Relaxed surfaces of LaHfN2 (R-3m)

Miller indices refer to the conventional cell with roughly a = 3.4 Å, c = 17.7 Å. A slab's termination, or an adsorbate's site, needn't be the most stable one. Unless it was free, the lattice is the bulk crystal's, which may come from another functional.

A (10-14) slab (3 Hf, 3 La and 6 N atoms), relaxed in RPBE:
12
Lattice="3.3864 0 0 0 7.1039 0 0 0 20.8502" pbc="T T F"
La 1.693 2.232 7.922
N 0 4.324 7.878
N 0 0.245 8.141
Hf 1.693 5.775 8.191
N 1.693 5.894 10.321
Hf 0 0.323 10.425
La 0 3.875 10.425
N 1.693 1.856 10.53
N 0 0.402 12.709
Hf 1.693 1.975 12.659
La 1.693 5.519 12.928
N 0 3.427 12.972

A (10-14) slab with F added as an adsorbate (1 F, 6 Hf, 6 La and 12 N atoms), relaxed in RPBE with the first 14 atoms held:
25
Lattice="6.7728 0 0 0 7.1039 0 0 0 20.8502" pbc="T T F"
N 0 4.324 6.628
N 3.386 4.324 6.628
La 1.693 2.232 6.672
La 5.08 2.232 6.672
N 0 0.245 6.891
N 3.386 0.245 6.891
Hf 1.693 5.775 6.941
Hf 5.08 5.775 6.941
N 1.693 5.894 9.071
N 5.08 5.894 9.071
Hf 0 0.323 9.175
Hf 3.386 0.323 9.175
La 0 3.875 9.175
La 3.386 3.875 9.175
N 1.687 1.861 9.275
N 5.086 1.861 9.275
N 3.387 0.435 11.388
Hf 1.704 1.971 11.395
Hf 5.07 1.971 11.395
N 0.001 0.373 11.482
N 3.387 3.383 11.63
N 0.001 3.463 11.705
La 1.74 5.538 11.913
La 5.033 5.538 11.915
F 3.388 5.629 13.665

A (10-14) slab with F added as an adsorbate (1 F, 6 Hf, 6 La and 12 N atoms), relaxed in RPBE with the first 14 atoms held:
25
Lattice="6.7728 0 0 0 7.1039 0 0 0 20.8502" pbc="T T F"
N 0 4.324 6.628
N 3.386 4.324 6.628
La 1.693 2.232 6.672
La 5.08 2.232 6.672
N 0 0.245 6.891
N 3.386 0.245 6.891
Hf 1.693 5.775 6.941
Hf 5.08 5.775 6.941
N 1.693 5.894 9.071
N 5.08 5.894 9.071
Hf 0 0.323 9.175
Hf 3.386 0.323 9.175
La 0 3.875 9.175
La 3.386 3.875 9.175
N 1.693 1.853 9.292
N 5.08 1.867 9.275
N 3.416 0.391 11.438
N 6.743 0.391 11.438
Hf 1.693 1.93 11.411
Hf 5.08 1.996 11.409
N 0.014 3.416 11.682
N 3.372 3.416 11.682
La 5.08 5.611 11.716
La 1.693 5.432 12.097
F 1.693 5.76 14.22
